Relaxed structures from a DFT study of the fcc Cu(111) / Nb-terminated A15 Nb3Al(001) junction

They can include metastable forms and reference structures, such as a clean host or a free molecule. Learned potentials proposed many of the starting structures, and made any amorphous part.

One of the parted halves (75 Cu atoms), relaxed in r2SCAN with the first 30 atoms held:
75
Lattice="7.4584 0 0 -3.7292 10.9728 0 0 0 32" pbc="T T F"
Cu 0 1.576 6.5
Cu 2.486 1.576 6.5
Cu 4.972 1.576 6.5
Cu -1.243 3.771 6.5
Cu 1.243 3.771 6.5
Cu 3.729 3.771 6.5
Cu 0 5.965 6.5
Cu 2.486 5.965 6.5
Cu 4.972 5.965 6.5
Cu -1.243 8.16 6.5
Cu 1.243 8.16 6.5
Cu 3.729 8.16 6.5
Cu -2.486 10.354 6.5
Cu 0 10.354 6.5
Cu 2.486 10.354 6.5
Cu 1.243 0.822 8.575
Cu 3.729 0.822 8.575
Cu 6.215 0.822 8.575
Cu 0 3.016 8.575
Cu 2.486 3.016 8.575
Cu 4.972 3.016 8.575
Cu -1.243 5.211 8.575
Cu 1.243 5.211 8.575
Cu 3.729 5.211 8.575
Cu -2.486 7.406 8.575
Cu 0 7.406 8.575
Cu 2.486 7.406 8.575
Cu -1.243 9.6 8.575
Cu 1.243 9.6 8.575
Cu 3.729 9.6 8.575
Cu 0 0.072 10.64
Cu 2.486 0.072 10.64
Cu 4.972 0.072 10.64
Cu 1.243 2.267 10.641
Cu 3.729 2.267 10.64
Cu 6.215 2.266 10.641
Cu 0 4.461 10.641
Cu 2.486 4.461 10.641
Cu 4.972 4.461 10.641
Cu -1.243 6.656 10.64
Cu 1.243 6.656 10.641
Cu 3.729 6.656 10.641
Cu -2.487 8.85 10.64
Cu 0 8.85 10.64
Cu 2.486 8.851 10.64
Cu 0 1.517 12.707
Cu 2.486 1.517 12.707
Cu 4.972 1.517 12.707
Cu -1.242 3.712 12.707
Cu 1.243 3.711 12.707
Cu 3.729 3.712 12.707
Cu 0 5.906 12.707
Cu 2.486 5.906 12.707
Cu 4.972 5.906 12.707
Cu -1.243 8.1 12.707
Cu 1.243 8.101 12.707
Cu 3.729 8.1 12.707
Cu -2.486 10.295 12.707
Cu 0 10.295 12.707
Cu 2.486 10.295 12.707
Cu 1.246 0.766 14.761
Cu 3.732 0.767 14.761
Cu 6.218 0.767 14.76
Cu 0.002 2.961 14.761
Cu 2.488 2.961 14.761
Cu 4.975 2.961 14.76
Cu -1.241 5.155 14.761
Cu 1.245 5.156 14.76
Cu 3.731 5.156 14.761
Cu -2.484 7.351 14.761
Cu 0.002 7.35 14.761
Cu 2.489 7.35 14.761
Cu -1.24 9.545 14.76
Cu 1.246 9.545 14.761
Cu 3.732 9.545 14.76

One of the parted halves (12 Al and 36 Nb atoms), relaxed in r2SCAN with the first 21 atoms held:
48
Lattice="7.4584 0 0 -3.7292 10.9728 0 0 0 32" pbc="T T F"
Nb 2.011 0.718 22.231
Nb 3.793 2.582 22.231
Al 1.037 3.479 22.231
Nb 5.741 4.375 22.231
Nb 0.063 6.24 22.231
Al 4.767 7.136 22.231
Nb 2.011 8.033 22.231
Nb 3.793 9.897 22.231
Al 1.037 10.794 22.231
Nb 6.631 1.65 23.518
Nb 2.902 5.308 23.518
Nb -0.827 8.965 23.518
Nb 3.793 0.718 24.805
Nb 2.011 2.582 24.805
Al 4.767 3.479 24.805
Nb 0.063 4.375 24.805
Nb -1.718 6.24 24.805
Al 1.037 7.136 24.805
Nb 3.793 8.033 24.805
Nb 2.011 9.897 24.805
Al -2.692 10.794 24.805
Nb -0.827 8.969 15.849
Nb 6.11 2.149 15.879
Nb 3.429 4.808 15.877
Al 1.04 3.482 16.995
Al 4.757 7.138 17.042
Al 1.05 10.796 17.042
Nb 1.941 0.609 17.091
Nb 0.137 6.353 17.093
Nb 1.906 8.045 17.158
Nb 3.903 9.89 17.156
Nb 3.787 2.531 17.293
Nb 5.75 4.43 17.291
Nb 6.686 1.589 18.265
Nb 2.851 5.372 18.264
Nb -0.824 8.966 18.303
Nb 3.8 0.716 19.643
Nb -1.722 6.247 19.643
Nb 3.812 8.054 19.639
Nb 1.995 9.88 19.64
Nb 1.964 2.576 19.662
Al 4.767 3.482 19.736
Nb 0.113 4.383 19.662
Al 1.029 7.149 19.687
Al -2.681 10.784 19.686
Nb 6.615 1.671 20.905
Nb 2.915 5.289 20.906
Nb -0.827 8.967 20.936

One of the parted halves (12 Al and 36 Nb atoms, net moment 3.1 μB), relaxed in r2SCAN with the first 21 atoms held:
48
Lattice="7.4584 0 0 -3.7292 10.9728 0 0 0 32" pbc="T T F"
Nb 2.011 0.718 22.231
Nb 3.793 2.582 22.231
Al 1.037 3.479 22.231
Nb 5.741 4.375 22.231
Nb 0.063 6.24 22.231
Al 4.767 7.136 22.231
Nb 2.011 8.033 22.231
Nb 3.793 9.897 22.231
Al 1.037 10.794 22.231
Nb 6.631 1.65 23.518
Nb 2.902 5.308 23.518
Nb -0.827 8.965 23.518
Nb 3.793 0.718 24.805
Nb 2.011 2.582 24.805
Al 4.767 3.479 24.805
Nb 0.063 4.375 24.805
Nb -1.718 6.24 24.805
Al 1.037 7.136 24.805
Nb 3.793 8.033 24.805
Nb 2.011 9.897 24.805
Al -2.692 10.794 24.805
Nb -0.831 8.969 15.842
Nb 6.126 2.124 15.867
Nb 3.408 4.838 15.867
Al 1.036 3.481 17.009
Nb 1.93 0.627 17.117
Nb 0.145 6.334 17.115
Al 4.759 7.135 17.056
Al 1.044 10.797 17.056
Nb 1.911 8.039 17.158
Nb 3.893 9.893 17.157
Nb 3.785 2.534 17.281
Nb 5.748 4.424 17.283
Nb 6.676 1.594 18.272
Nb 2.858 5.365 18.272
Nb -0.827 8.965 18.311
Nb 3.81 8.052 19.642
Nb 1.993 9.88 19.641
Nb 3.796 0.716 19.65
Nb 1.965 2.571 19.657
Al 4.766 3.48 19.732
Nb 0.108 4.387 19.657
Nb -1.722 6.242 19.65
Al 1.03 7.15 19.69
Al -2.686 10.782 19.691
Nb 6.617 1.666 20.92
Nb 2.914 5.293 20.92
Nb -0.828 8.966 20.956
